Relaxed point defects in FeTe2 (Pnnm)

Each is one defect in a periodic cell, named by the atoms that it adds and removes. Nearby atoms may have rearranged, and its site needn't be the most stable one. Unless it was free, the lattice is the bulk crystal's, which may come from another functional.

Mn in place of one Fe atom (Fe15MnTe32, charge +1, atomic moments summing to 2 μB), loosely relaxed in r2SCAN:
48
Lattice="-10.4911 0 0 -5.2455 -6.2451 7.7605 -5.2455 6.2451 7.7605" pbc="T T T"
Te -3.81 -0.868 1.942
Te -6.68 0.864 1.94
Te -8.986 -0.887 1.99
Te -1.503 0.883 1.987
Te -11.669 -2.268 3.875
Te -6.413 -2.269 3.885
Fe -10.494 -0.004 3.877
Fe -5.249 -0.005 3.88
Te -9.311 2.255 3.878
Te -4.076 2.255 3.887
Fe -13.106 -3.119 5.813
Fe -7.883 -3.111 5.812
Te -14.279 -0.857 5.813
Te -9.044 -0.854 5.82
Te -11.937 0.853 5.823
Te -6.703 0.855 5.817
Fe -13.101 3.107 5.813
Fe -7.878 3.117 5.814
Te -14.534 -3.962 7.758
Te -9.32 -3.98 7.759
Te -11.657 -2.262 7.758
Te -6.426 -2.26 7.758
Fe -10.49 -0.004 7.759
Fe -5.245 -0.004 7.759
Te -14.557 2.253 7.756
Te -9.325 2.254 7.757
Te -11.662 3.974 7.76
Te -6.448 3.955 7.759
Fe -10.49 6.242 7.758
Mn -5.245 6.241 7.757
Fe -13.104 -3.122 9.703
Fe -7.88 -3.113 9.704
Te -14.278 -0.86 9.704
Te -9.045 -0.859 9.698
Te -11.938 0.854 9.694
Te -6.704 0.854 9.701
Fe -13.104 3.107 9.703
Fe -7.88 3.115 9.703
Te -16.901 -2.271 11.63
Te -11.666 -2.271 11.639
Fe -15.74 -0.005 11.637
Fe -10.495 -0.004 11.639
Te -14.569 2.256 11.631
Te -9.314 2.256 11.64
Te -19.478 -0.888 13.525
Te -11.995 0.886 13.529
Te -14.3 -0.868 13.574
Te -17.173 0.866 13.577

Mn in place of one Fe atom (Fe15MnTe32, atomic moments summing to 1.1 μB), loosely relaxed in r2SCAN:
48
Lattice="-10.4911 0 0 -5.2455 -6.2451 7.7605 -5.2455 6.2451 7.7605" pbc="T T T"
Te -3.804 -0.872 1.937
Te -6.687 0.862 1.944
Te -9.016 -0.871 1.968
Te -1.477 0.862 1.976
Te -11.666 -2.265 3.872
Te -6.418 -2.265 3.88
Fe -10.486 -0.002 3.896
Fe -5.241 -0.004 3.879
Te -9.317 2.265 3.867
Te -4.076 2.263 3.876
Fe -13.105 -3.119 5.816
Fe -7.866 -3.128 5.816
Te -14.286 -0.864 5.821
Te -9.037 -0.875 5.828
Te -11.947 0.869 5.822
Te -6.699 0.858 5.813
Fe -13.121 3.121 5.814
Fe -7.882 3.111 5.815
Te -14.544 -3.982 7.759
Te -9.316 -3.987 7.758
Te -11.66 -2.267 7.757
Te -6.417 -2.263 7.759
Fe -10.496 -0.002 7.754
Fe -5.251 -0.003 7.757
Te -14.564 2.251 7.762
Te -9.321 2.258 7.762
Te -11.667 3.973 7.755
Te -6.437 3.971 7.755
Fe -10.496 6.24 7.759
Mn -5.251 6.242 7.762
Fe -13.102 -3.118 9.701
Fe -7.871 -3.124 9.701
Te -14.286 -0.865 9.693
Te -9.037 -0.868 9.683
Te -11.944 0.86 9.693
Te -6.696 0.856 9.703
Fe -13.109 3.117 9.703
Fe -7.873 3.112 9.701
Te -16.914 -2.263 11.638
Te -11.671 -2.261 11.649
Fe -15.731 -0.004 11.636
Fe -10.485 -0.003 11.621
Te -14.562 2.262 11.639
Te -9.312 2.261 11.645
Te -11.967 0.855 13.543
Te -19.505 -0.861 13.552
Te -14.298 -0.872 13.58
Te -17.176 0.865 13.572

Mn in place of one Fe atom (Fe33MnTe68, charge -1), relaxed in r2SCAN:
102
Lattice="0 -6.2451 11.6407 5.2455 12.4902 0 -10.4911 6.2451 7.7605" pbc="T T T"
Mn 0.001 0 0
Te -1.435 0.863 1.934
Te 1.445 5.385 1.94
Fe 2.616 9.361 1.941
Fe 0.002 0.001 3.894
Te -4.068 2.266 3.878
Te 1.182 2.263 3.876
Te -1.179 3.975 3.881
Fe -0.001 6.243 3.881
Te 1.178 8.509 3.882
Te -1.178 10.225 3.882
Te 4.065 10.229 3.876
Fe -0.002 12.488 3.884
Te -1.445 0.858 5.821
Fe -2.625 3.121 5.822
Fe 2.623 3.122 5.821
Te -3.802 5.385 5.82
Te 1.446 5.386 5.82
Te -6.693 7.098 5.815
Te -1.446 7.102 5.819
Te 3.801 7.104 5.815
Fe -2.624 9.365 5.819
Fe 2.623 9.367 5.819
Te -3.8 11.628 5.82
Te 1.445 11.631 5.825
Te -1.446 13.347 5.818
Fe -2.616 15.606 5.817
Te -1.177 -2.269 7.761
Fe -0.002 -0.001 7.764
Te -4.074 2.266 7.761
Te 1.177 2.265 7.762
Te -6.432 3.985 7.76
Te -1.181 3.98 7.758
Fe -5.239 6.245 7.761
Fe -0.004 6.243 7.756
Te -9.304 8.501 7.76
Te -4.068 8.509 7.763
Te 1.18 8.508 7.761
Te -6.424 10.224 7.76
Te -1.178 10.22 7.758
Fe -5.241 12.482 7.759
Fe -0.003 12.488 7.762
Te -4.072 14.756 7.762
Te -3.799 -0.858 9.701
Te 1.444 -0.862 9.706
Te -1.446 0.861 9.701
Fe -7.861 3.116 9.705
Fe -2.624 3.123 9.699
Fe 2.617 3.116 9.701
Te -9.054 5.383 9.697
Te -3.8 5.387 9.703
Te 1.447 5.39 9.698
Te -6.691 7.099 9.703
Te -1.444 7.103 9.696
Te 3.81 7.107 9.704
Fe -7.861 9.373 9.701
Fe -2.62 9.367 9.702
Fe 2.616 9.373 9.696
Te -3.799 11.629 9.701
Te -1.445 13.347 9.701
Te -6.69 13.35 9.694
Te -1.173 -2.268 11.639
Fe -5.241 0.002 11.64
Fe -0.003 0.006 11.642
Te -4.066 2.269 11.643
Te 1.179 2.264 11.642
Te -6.424 3.981 11.639
Te -1.177 3.979 11.638
Te 4.06 3.991 11.641
Fe -5.24 6.246 11.644
Fe -0.007 6.244 11.64
Te -4.063 8.51 11.643
Te 1.187 8.504 11.641
Te -6.421 10.223 11.641
Te -1.171 10.224 11.64
Fe -5.244 12.49 11.637
Te -4.068 14.757 11.641
Fe -2.629 -3.117 13.584
Te -3.799 -0.857 13.583
Te -6.689 0.858 13.576
Te -1.445 0.861 13.58
Fe -7.867 3.122 13.581
Fe -2.62 3.125 13.582
Te -9.046 5.385 13.587
Te -3.798 5.387 13.583
Te 1.448 5.391 13.586
Te -6.69 7.103 13.58
Te -1.442 7.104 13.582
Fe -2.619 9.369 13.579
Te -3.8 11.631 13.58
Fe -5.241 0.002 15.517
Te -9.31 2.261 15.524
Te -4.067 2.265 15.519
Te -6.422 3.98 15.518
Fe -5.244 6.247 15.521
Te -4.066 8.514 15.52
Te -6.427 10.227 15.526
Te -1.177 10.225 15.524
Fe -5.245 12.489 15.507
Fe -7.86 3.128 17.46
Te -6.69 7.103 17.462
Te -3.81 11.626 17.468

Pt in place of one Fe atom (Fe15PtTe32, charge +2), loosely relaxed in r2SCAN:
48
Lattice="-10.4911 0 0 -5.2455 -6.2451 7.7605 -5.2455 6.2451 7.7605" pbc="T T T"
Te -3.811 -0.877 1.929
Te -6.68 0.878 1.932
Te -8.979 -0.884 2.028
Te -1.51 0.884 2.032
Te -11.668 -2.269 3.886
Te -6.412 -2.27 3.871
Fe -10.49 -0.004 3.889
Fe -5.247 -0.005 3.869
Te -9.314 2.261 3.887
Te -4.078 2.258 3.877
Fe -13.109 -3.124 5.819
Fe -7.858 -3.124 5.818
Te -9.041 -0.862 5.826
Te -14.279 -0.849 5.807
Te -6.703 0.847 5.808
Te -11.94 0.858 5.824
Fe -13.127 3.116 5.824
Fe -7.871 3.121 5.815
Te -9.316 -3.986 7.756
Te -14.524 -3.892 7.758
Te -11.647 -2.264 7.76
Te -6.424 -2.262 7.757
Fe -10.492 -0.002 7.756
Fe -5.25 -0.008 7.758
Te -14.559 2.242 7.759
Te -9.332 2.257 7.757
Te -6.455 3.882 7.758
Te -11.665 3.974 7.761
Fe -10.495 6.241 7.758
Pt -5.249 6.243 7.761
Fe -13.113 -3.123 9.7
Fe -7.86 -3.121 9.696
Te -9.042 -0.86 9.688
Te -14.278 -0.847 9.706
Te -6.703 0.847 9.709
Te -11.937 0.857 9.692
Fe -13.13 3.115 9.696
Fe -7.872 3.121 9.699
Te -16.904 -2.272 11.643
Te -11.665 -2.269 11.629
Fe -15.738 -0.007 11.647
Fe -10.488 -0.003 11.628
Te -14.572 2.257 11.642
Te -9.313 2.264 11.632
Te -19.473 -0.887 13.492
Te -12 0.88 13.487
Te -14.303 -0.879 13.587
Te -17.173 0.873 13.583

Au in place of one Fe atom (AuFe15Te32, charge +1), loosely relaxed in r2SCAN:
48
Lattice="-10.4911 0 0 -5.2455 -6.2451 7.7605 -5.2455 6.2451 7.7605" pbc="T T T"
Te -3.818 -0.858 1.951
Te -6.674 0.851 1.954
Te -8.951 -0.912 2.12
Te -1.542 0.904 2.123
Te -11.667 -2.266 3.887
Te -6.411 -2.267 3.881
Fe -10.489 -0.002 3.945
Fe -5.245 -0.005 3.893
Te -9.315 2.265 3.888
Te -4.082 2.259 3.881
Fe -13.103 -3.139 5.821
Fe -7.884 -3.106 5.804
Te -14.28 -0.866 5.817
Te -9.045 -0.855 5.835
Te -11.939 0.848 5.833
Te -6.702 0.861 5.815
Fe -13.103 3.096 5.806
Fe -7.878 3.135 5.822
Te -9.302 -3.998 7.759
Te -14.504 -3.879 7.757
Te -11.638 -2.27 7.758
Te -6.43 -2.28 7.756
Fe -10.492 -0.002 7.758
Fe -5.25 -0.007 7.757
Te -14.554 2.264 7.759
Te -9.343 2.265 7.759
Te -6.475 3.873 7.758
Te -11.682 3.987 7.759
Fe -10.494 6.241 7.759
Au -5.246 6.243 7.759
Fe -13.103 -3.139 9.695
Fe -7.882 -3.104 9.712
Te -14.281 -0.867 9.697
Te -9.043 -0.854 9.68
Te -11.938 0.847 9.685
Te -6.701 0.859 9.701
Fe -13.102 3.096 9.712
Fe -7.876 3.134 9.694
Te -16.903 -2.267 11.637
Te -11.667 -2.266 11.629
Fe -15.736 -0.006 11.623
Fe -10.487 -0.002 11.571
Te -14.574 2.258 11.634
Te -9.313 2.265 11.628
Te -19.441 -0.91 13.397
Te -12.03 0.904 13.395
Te -14.309 -0.856 13.566
Te -17.164 0.851 13.563

Au in place of one Fe atom (AuFe15Te32, charge +3), loosely relaxed in r2SCAN:
48
Lattice="-10.4911 0 0 -5.2455 -6.2451 7.7605 -5.2455 6.2451 7.7605" pbc="T T T"
Te -3.798 -0.873 1.934
Te -6.655 0.876 1.937
Te -8.935 -0.903 2.088
Te -1.522 0.908 2.092
Te -11.651 -2.264 3.893
Te -6.387 -2.264 3.887
Fe -10.473 0.001 3.901
Fe -5.226 -0.001 3.877
Te -9.298 2.267 3.891
Te -4.071 2.265 3.886
Fe -13.09 -3.125 5.82
Fe -7.842 -3.118 5.822
Te -9.031 -0.857 5.838
Te -14.261 -0.849 5.814
Te -6.689 0.848 5.81
Te -11.923 0.858 5.834
Fe -13.111 3.12 5.825
Fe -7.859 3.126 5.82
Au -15.722 -6.242 7.761
Fe -10.474 -6.242 7.761
Te -9.303 -3.976 7.762
Te -14.487 -3.843 7.763
Te -11.626 -2.255 7.762
Te -6.413 -2.247 7.76
Fe -15.723 0 7.761
Fe -10.477 0.003 7.761
Te -14.537 2.244 7.763
Te -9.322 2.258 7.763
Te -6.46 3.845 7.76
Te -11.646 3.983 7.76
Fe -13.089 -3.125 9.703
Fe -7.84 -3.116 9.7
Te -9.028 -0.856 9.684
Te -14.26 -0.848 9.708
Te -11.921 0.859 9.69
Te -6.687 0.85 9.713
Fe -13.107 3.121 9.698
Fe -7.857 3.128 9.703
Te -16.879 -2.262 11.639
Te -11.652 -2.262 11.631
Fe -15.717 -0.001 11.645
Fe -10.472 0.001 11.621
Te -14.561 2.264 11.635
Te -9.295 2.265 11.63
Te -19.427 -0.902 13.434
Te -12.013 0.907 13.431
Te -14.29 -0.874 13.588
Te -17.147 0.876 13.584

Au in place of one Fe atom (AuFe15Te32, charge -1), loosely relaxed in r2SCAN:
48
Lattice="-10.4911 0 0 -5.2455 -6.2451 7.7605 -5.2455 6.2451 7.7605" pbc="T T T"
Au -10.49 0 0.009
Fe -5.254 0.003 0.006
Te -3.823 -0.863 1.958
Te -6.687 0.867 1.957
Te -8.959 -0.91 2.135
Te -1.547 0.908 2.13
Te -11.676 -2.27 3.881
Te -6.438 -2.249 3.892
Fe -5.256 0.002 3.895
Te -9.324 2.271 3.883
Te -4.069 2.252 3.891
Fe -10.501 0.001 3.971
Fe -13.096 -3.088 5.827
Fe -7.901 -3.091 5.82
Te -14.29 -0.851 5.822
Te -9.055 -0.854 5.844
Te -11.943 0.853 5.849
Te -6.709 0.858 5.825
Fe -13.094 3.091 5.82
Fe -7.906 3.093 5.827
Te -9.309 -3.987 7.769
Te -14.461 -3.851 7.77
Te -6.413 -2.279 7.769
Te -11.648 -2.246 7.769
Fe -10.496 -0.001 7.771
Fe -5.252 0.002 7.772
Te -14.586 2.284 7.769
Te -9.354 2.25 7.77
Te -6.539 3.858 7.769
Te -11.69 3.993 7.771
Fe -13.094 -3.09 9.712
Fe -7.9 -3.092 9.718
Te -14.288 -0.852 9.719
Te -9.053 -0.856 9.695
Te -11.942 0.857 9.691
Te -6.712 0.859 9.714
Fe -13.097 3.092 9.719
Fe -7.907 3.095 9.71
Te -16.926 -2.251 11.645
Fe -15.749 0.004 11.644
Fe -10.5 0.002 11.568
Te -14.562 2.254 11.648
Te -11.675 -2.27 11.657
Te -9.325 2.274 11.655
Te -19.45 -0.913 13.403
Te -12.039 0.911 13.408
Te -14.313 -0.865 13.576
Te -17.182 0.868 13.58

Au in place of one Fe atom (AuFe15Te32, atomic moments summing to 1 μB), loosely relaxed in r2SCAN:
48
Lattice="-10.4911 0 0 -5.2455 -6.2451 7.7605 -5.2455 6.2451 7.7605" pbc="T T T"
Te -6.674 0.859 1.941
Te -3.815 -0.873 1.954
Te -8.95 -0.909 2.126
Te -1.543 0.903 2.116
Te -11.664 -2.276 3.88
Te -6.419 -2.262 3.889
Fe -5.251 -0.002 3.883
Te -9.318 2.261 3.872
Te -4.069 2.252 3.881
Fe -10.499 -0.003 3.954
Fe -13.102 -3.113 5.814
Fe -7.893 -3.101 5.809
Te -14.279 -0.854 5.805
Te -9.048 -0.856 5.831
Te -6.7 0.847 5.819
Te -11.937 0.856 5.841
Fe -13.097 3.099 5.806
Fe -7.893 3.099 5.816
Te -9.306 -3.986 7.763
Te -14.478 -3.862 7.76
Te -11.642 -2.258 7.751
Te -6.419 -2.272 7.755
Fe -15.725 -0.002 7.759
Fe -10.488 -0.005 7.758
Te -14.564 2.279 7.761
Te -9.344 2.253 7.764
Te -6.51 3.857 7.756
Te -11.677 3.989 7.755
Au -15.734 6.24 7.759
Fe -10.481 6.241 7.757
Fe -13.089 -3.113 9.699
Fe -7.884 -3.099 9.709
Te -14.281 -0.862 9.712
Te -9.047 -0.857 9.685
Te -6.701 0.846 9.698
Te -11.938 0.85 9.676
Fe -13.088 3.099 9.71
Fe -7.885 3.103 9.702
Te -16.909 -2.261 11.635
Te -11.663 -2.28 11.643
Fe -15.742 0 11.633
Fe -10.501 -0.007 11.563
Te -14.561 2.254 11.63
Te -9.32 2.258 11.635
Te -19.44 -0.905 13.39
Te -12.033 0.906 13.402
Te -14.306 -0.873 13.561
Te -17.166 0.865 13.574

Au in place of one Fe atom (AuFe15Te32, charge +2, atomic moments summing to 1 μB), loosely relaxed in r2SCAN:
48
Lattice="-10.4911 0 0 -5.2455 -6.2451 7.7605 -5.2455 6.2451 7.7605" pbc="T T T"
Te -3.81 -0.869 1.938
Te -6.67 0.864 1.933
Te -8.948 -0.907 2.101
Te -1.536 0.906 2.098
Te -11.665 -2.266 3.889
Te -6.401 -2.266 3.885
Fe -10.49 0.001 3.917
Fe -5.245 -0.001 3.875
Te -9.309 2.264 3.884
Te -4.082 2.261 3.879
Fe -13.109 -3.131 5.815
Fe -7.874 -3.114 5.806
Te -14.274 -0.851 5.804
Te -9.041 -0.854 5.825
Te -11.934 0.857 5.831
Te -6.699 0.85 5.81
Fe -13.111 3.113 5.807
Fe -7.87 3.128 5.814
Te -11.64 -2.259 7.749
Te -6.43 -2.258 7.749
Te -9.311 -3.984 7.756
Te -14.506 -3.857 7.756
Fe -15.729 -0.003 7.754
Fe -10.484 0 7.753
Te -14.545 2.257 7.756
Te -9.334 2.262 7.755
Te -6.469 3.857 7.75
Te -11.665 3.983 7.752
Fe -13.102 -3.131 9.691
Fe -7.866 -3.112 9.7
Te -14.276 -0.856 9.703
Te -9.04 -0.855 9.679
Te -11.935 0.853 9.675
Te -6.698 0.85 9.698
Fe -13.104 3.113 9.701
Fe -7.864 3.13 9.692
Te -16.893 -2.267 11.629
Te -11.664 -2.266 11.621
Fe -15.736 -0.001 11.632
Fe -10.49 0 11.588
Te -14.575 2.262 11.623
Te -9.309 2.263 11.618
Te -19.44 -0.903 13.404
Te -12.025 0.907 13.409
Te -14.302 -0.868 13.567
Te -17.163 0.867 13.575
Fe -15.729 -0.003 15.513
Au -10.486 0 15.514

Pd in place of one Fe atom (Fe15PdTe32, charge +2), loosely relaxed in r2SCAN:
48
Lattice="-10.4911 0 0 -5.2455 -6.2451 7.7605 -5.2455 6.2451 7.7605" pbc="T T T"
Pd -10.491 0.002 0.004
Fe -5.253 -0.004 0.005
Te -3.808 -0.876 1.934
Te -6.68 0.888 1.939
Te -8.975 -0.879 2.044
Te -1.512 0.89 2.044
Te -11.666 -2.264 3.884
Te -6.409 -2.264 3.882
Fe -10.492 0 3.9
Fe -5.244 0.001 3.873
Te -9.314 2.262 3.888
Te -4.079 2.266 3.883
Fe -13.107 -3.122 5.819
Fe -7.855 -3.126 5.822
Te -9.039 -0.863 5.832
Te -14.278 -0.849 5.811
Te -11.941 0.868 5.833
Te -6.702 0.856 5.808
Fe -13.124 3.129 5.821
Fe -7.876 3.126 5.822
Te -9.318 -3.986 7.755
Te -14.525 -3.88 7.759
Te -11.65 -2.263 7.761
Te -6.426 -2.249 7.76
Fe -10.493 -0.004 7.757
Fe -5.248 0.002 7.755
Te -14.553 2.249 7.76
Te -9.329 2.253 7.762
Te -6.453 3.881 7.758
Te -11.662 3.97 7.764
Fe -13.115 -3.112 9.701
Fe -7.862 -3.124 9.693
Te -9.042 -0.86 9.687
Te -14.28 -0.838 9.703
Te -6.701 0.846 9.708
Te -11.937 0.868 9.686
Fe -13.129 3.126 9.702
Fe -7.869 3.12 9.698
Te -16.902 -2.268 11.632
Te -11.668 -2.264 11.634
Fe -15.738 -0.004 11.648
Fe -10.491 0.001 11.623
Te -14.571 2.259 11.642
Te -9.313 2.265 11.632
Te -19.473 -0.884 13.483
Te -12.001 0.885 13.483
Te -14.303 -0.869 13.592
Te -17.172 0.873 13.587

Pd in place of one Fe atom (Fe15PdTe32, charge +1, atomic moments summing to 1 μB), loosely relaxed in r2SCAN:
48
Lattice="-10.4911 0 0 -5.2455 -6.2451 7.7605 -5.2455 6.2451 7.7605" pbc="T T T"
Pd -10.488 0.003 0.004
Te -3.81 -0.862 1.947
Te -6.682 0.853 1.944
Te -8.985 -0.897 2.056
Te -1.509 0.89 2.053
Te -11.67 -2.259 3.891
Te -6.412 -2.261 3.889
Fe -10.491 0.004 3.921
Fe -5.246 0.002 3.889
Te -9.313 2.266 3.882
Te -4.079 2.263 3.883
Fe -13.11 -3.131 5.823
Fe -7.873 -3.122 5.813
Te -14.28 -0.858 5.816
Te -9.04 -0.861 5.829
Te -11.942 0.862 5.834
Te -6.702 0.86 5.821
Fe -13.116 3.12 5.814
Fe -7.88 3.128 5.824
Fe -10.487 -6.243 7.76
Te -9.308 -3.986 7.764
Te -14.523 -3.899 7.766
Te -11.646 -2.259 7.755
Te -6.427 -2.262 7.755
Fe -15.733 0.001 7.76
Fe -10.486 0.002 7.756
Te -14.556 2.267 7.764
Te -9.338 2.269 7.765
Te -6.458 3.907 7.755
Te -11.676 3.995 7.757
Fe -13.096 -3.129 9.697
Fe -7.865 -3.116 9.707
Te -14.282 -0.864 9.703
Te -9.042 -0.86 9.685
Te -11.941 0.851 9.684
Te -6.702 0.854 9.701
Fe -13.105 3.115 9.707
Fe -7.868 3.129 9.696
Te -16.903 -2.26 11.638
Te -11.668 -2.261 11.639
Fe -15.737 0.002 11.632
Fe -10.49 0.002 11.6
Te -14.571 2.265 11.631
Te -9.313 2.265 11.628
Te -19.478 -0.89 13.471
Te -11.997 0.889 13.471
Te -14.301 -0.858 13.574
Te -17.173 0.857 13.577

Ag in place of one Fe atom (AgFe15Te32, charge +1), relaxed in r2SCAN:
48
Lattice="-10.4911 0 0 -5.2455 -6.2451 7.7605 -5.2455 6.2451 7.7605" pbc="T T T"
Te -3.816 -0.861 1.952
Te -6.676 0.857 1.952
Te -8.942 -0.908 2.121
Te -1.551 0.905 2.122
Te -11.667 -2.262 3.891
Te -6.404 -2.266 3.893
Fe -10.49 0.003 3.938
Fe -5.246 0 3.89
Te -9.315 2.268 3.886
Te -4.086 2.266 3.887
Fe -13.108 -3.128 5.824
Fe -7.893 -3.102 5.803
Te -14.28 -0.853 5.818
Te -9.047 -0.849 5.835
Te -11.935 0.852 5.837
Te -6.702 0.857 5.818
Fe -13.096 3.102 5.803
Fe -7.878 3.129 5.826
Fe -10.49 -6.244 7.759
Ag -5.246 -6.244 7.76
Te -9.31 -3.984 7.763
Te -14.506 -3.863 7.761
Te -11.642 -2.26 7.757
Te -6.435 -2.269 7.757
Fe -10.49 0.001 7.761
Fe -5.246 0.001 7.761
Te -14.546 2.269 7.763
Te -9.341 2.264 7.764
Te -6.475 3.864 7.76
Te -11.674 3.989 7.758
Fe -13.101 -3.129 9.696
Fe -7.885 -3.101 9.716
Te -14.281 -0.858 9.704
Te -9.046 -0.853 9.683
Te -11.936 0.848 9.686
Te -6.702 0.854 9.706
Fe -13.089 3.102 9.717
Fe -7.873 3.129 9.697
Te -16.896 -2.263 11.632
Te -11.666 -2.264 11.634
Fe -15.735 0.001 11.632
Fe -10.489 0 11.581
Te -14.578 2.268 11.627
Te -9.315 2.266 11.631
Te -19.431 -0.903 13.4
Te -12.04 0.908 13.398
Te -14.304 -0.857 13.568
Te -17.168 0.862 13.567

Ag in place of one Fe atom (AgFe15Te32, atomic moments summing to 1 μB), relaxed in r2SCAN:
48
Lattice="-10.4911 0 0 -5.2455 -6.2451 7.7605 -5.2455 6.2451 7.7605" pbc="T T T"
Te -6.678 0.861 1.948
Te -3.813 -0.87 1.951
Te -8.941 -0.906 2.12
Te -1.552 0.897 2.12
Te -11.665 -2.27 3.874
Te -6.411 -2.266 3.885
Fe -5.247 -0.003 3.885
Te -9.317 2.261 3.875
Te -4.079 2.259 3.886
Fe -10.493 -0.004 3.951
Fe -13.094 -3.11 5.818
Fe -7.893 -3.102 5.801
Te -14.278 -0.854 5.812
Te -9.048 -0.86 5.835
Te -6.704 0.846 5.817
Te -11.935 0.854 5.838
Fe -13.089 3.097 5.801
Fe -7.888 3.102 5.818
Te -9.306 -3.988 7.758
Te -14.482 -3.855 7.757
Te -11.641 -2.256 7.758
Te -6.424 -2.274 7.758
Fe -15.734 -0.004 7.759
Fe -10.49 -0.003 7.758
Te -14.558 2.27 7.758
Te -9.344 2.252 7.759
Te -6.502 3.849 7.759
Te -11.678 3.985 7.759
Fe -10.489 6.242 7.758
Ag -5.246 6.242 7.758
Fe -13.094 -3.111 9.698
Fe -7.893 -3.103 9.715
Te -14.278 -0.855 9.704
Te -9.048 -0.86 9.68
Te -6.704 0.845 9.702
Te -11.935 0.853 9.679
Fe -13.089 3.096 9.716
Fe -7.888 3.101 9.698
Te -16.903 -2.265 11.631
Te -11.665 -2.269 11.641
Fe -15.738 -0.003 11.632
Fe -10.493 -0.004 11.564
Te -14.57 2.258 11.632
Te -9.317 2.261 11.642
Te -19.432 -0.903 13.395
Te -12.041 0.898 13.397
Te -14.305 -0.869 13.566
Te -17.169 0.862 13.569

Ag in place of one Fe atom (AgFe15Te32, charge +2, atomic moments summing to 1 μB), loosely relaxed in r2SCAN:
48
Lattice="-10.4911 0 0 -5.2455 -6.2451 7.7605 -5.2455 6.2451 7.7605" pbc="T T T"
Te -3.809 -0.862 1.93
Te -6.671 0.872 1.95
Te -8.939 -0.902 2.105
Te -1.542 0.907 2.107
Te -11.664 -2.265 3.884
Te -6.393 -2.259 3.883
Fe -10.487 -0.001 3.919
Fe -5.23 0.001 3.879
Te -9.312 2.264 3.877
Te -4.086 2.27 3.89
Fe -13.1 -3.12 5.82
Fe -7.867 -3.106 5.803
Te -14.273 -0.848 5.816
Te -9.042 -0.85 5.838
Te -11.932 0.858 5.833
Te -6.701 0.857 5.799
Fe -13.103 3.115 5.808
Fe -7.879 3.128 5.813
Fe -10.497 -6.235 7.757
Te -9.306 -3.982 7.753
Te -14.501 -3.851 7.755
Te -11.633 -2.258 7.755
Te -6.427 -2.257 7.757
Fe -10.492 0.004 7.761
Fe -5.252 0.006 7.752
Te -14.549 2.26 7.756
Te -9.337 2.26 7.755
Te -6.48 3.851 7.754
Te -11.661 3.989 7.754
Fe -13.101 -3.12 9.691
Fe -7.868 -3.112 9.707
Te -9.038 -0.854 9.676
Te -14.277 -0.849 9.692
Te -11.936 0.859 9.686
Te -6.698 0.854 9.71
Fe -13.102 3.118 9.702
Fe -7.877 3.126 9.696
Te -16.886 -2.258 11.627
Te -11.664 -2.262 11.625
Fe -15.722 0.002 11.633
Fe -10.483 0.001 11.591
Te -14.576 2.273 11.623
Te -9.31 2.266 11.633
Te -19.427 -0.902 13.403
Te -12.032 0.913 13.4
Te -14.3 -0.857 13.582
Te -17.163 0.872 13.563
Ag -10.489 0 15.513

Ag in place of one Fe atom (AgFe33Te68, charge -1), relaxed in r2SCAN:
102
Lattice="0 -6.2451 11.6407 5.2455 12.4902 0 -10.4911 6.2451 7.7605" pbc="T T T"
Ag 0 0 0
Fe 2.595 9.326 1.95
Te 1.444 5.398 1.958
Te -1.543 0.897 2.11
Te -4.084 2.269 3.895
Te 1.176 2.278 3.89
Te -1.194 3.988 3.898
Fe -0.01 6.244 3.889
Te 1.166 8.505 3.891
Te -1.186 10.225 3.889
Te 4.069 10.214 3.885
Fe -0.018 12.484 3.887
Fe 0 0.001 3.968
Te -1.453 0.862 5.846
Fe -2.636 3.124 5.833
Fe 2.623 3.123 5.82
Te -3.806 5.387 5.823
Te 1.439 5.385 5.824
Te -6.677 7.114 5.803
Te -1.456 7.105 5.82
Te 3.798 7.104 5.789
Fe -2.634 9.366 5.818
Fe 2.617 9.365 5.814
Te -3.802 11.631 5.817
Te 1.438 11.628 5.824
Te -1.444 13.34 5.823
Fe -2.592 15.59 5.787
Te -1.191 -2.255 7.747
Te 1.166 2.262 7.749
Te 1.156 8.52 7.744
Fe -0.006 0.003 7.776
Te -4.077 2.266 7.77
Te -6.435 3.975 7.762
Te -1.191 3.98 7.76
Fe -5.254 6.239 7.764
Fe -0.023 6.243 7.754
Te -4.066 8.505 7.761
Te -9.22 8.653 7.761
Te -6.4 10.241 7.761
Te -1.188 10.227 7.75
Fe -5.241 12.485 7.754
Fe -0.002 12.487 7.763
Te -4.071 14.762 7.761
Te 3.695 7.146 9.516
Te -3.808 -0.848 9.702
Te 1.446 -0.846 9.699
Te -1.45 0.86 9.707
Fe -7.83 3.091 9.735
Fe -2.624 3.125 9.705
Fe 2.597 3.081 9.687
Te -3.8 5.386 9.705
Te 1.431 5.379 9.683
Te -6.676 7.111 9.717
Te -1.445 7.104 9.696
Fe -7.843 9.409 9.714
Fe -2.621 9.366 9.696
Fe 2.585 9.399 9.666
Te -3.796 11.631 9.694
Te -6.691 13.336 9.702
Te -1.437 13.339 9.699
Te -8.941 5.344 9.885
Te -1.175 -2.272 11.64
Fe -5.243 0.004 11.638
Fe -0.004 0.005 11.646
Te 1.155 2.25 11.64
Te 3.974 3.837 11.64
Te -1.179 3.986 11.64
Fe -5.223 6.247 11.647
Fe 0.009 6.251 11.637
Te -4.054 8.51 11.641
Te 1.19 8.515 11.639
Te -1.168 10.225 11.631
Fe -5.239 12.488 11.625
Te -4.057 2.263 11.651
Te -6.401 3.97 11.657
Te -6.411 10.229 11.652
Te -4.054 14.745 11.654
Fe -2.653 -3.1 13.614
Te -3.802 -0.85 13.578
Te -6.683 0.862 13.577
Te -1.444 0.859 13.584
Fe -7.862 3.125 13.587
Fe -2.611 3.125 13.583
Te -9.043 5.386 13.613
Te -3.789 5.386 13.581
Te 1.431 5.377 13.598
Te -6.684 7.105 13.577
Te -1.439 7.104 13.578
Fe -2.609 9.366 13.568
Te -3.792 11.628 13.555
Fe -5.246 12.49 15.432
Fe -5.227 0.006 15.514
Te -9.314 2.276 15.516
Te -4.059 2.266 15.512
Te -6.411 3.985 15.51
Fe -5.235 6.246 15.512
Te -4.051 8.502 15.503
Te -6.42 10.212 15.511
Te -1.161 10.222 15.506
Te -3.702 11.594 17.291
Te -6.689 7.092 17.443
Fe -7.84 3.164 17.451
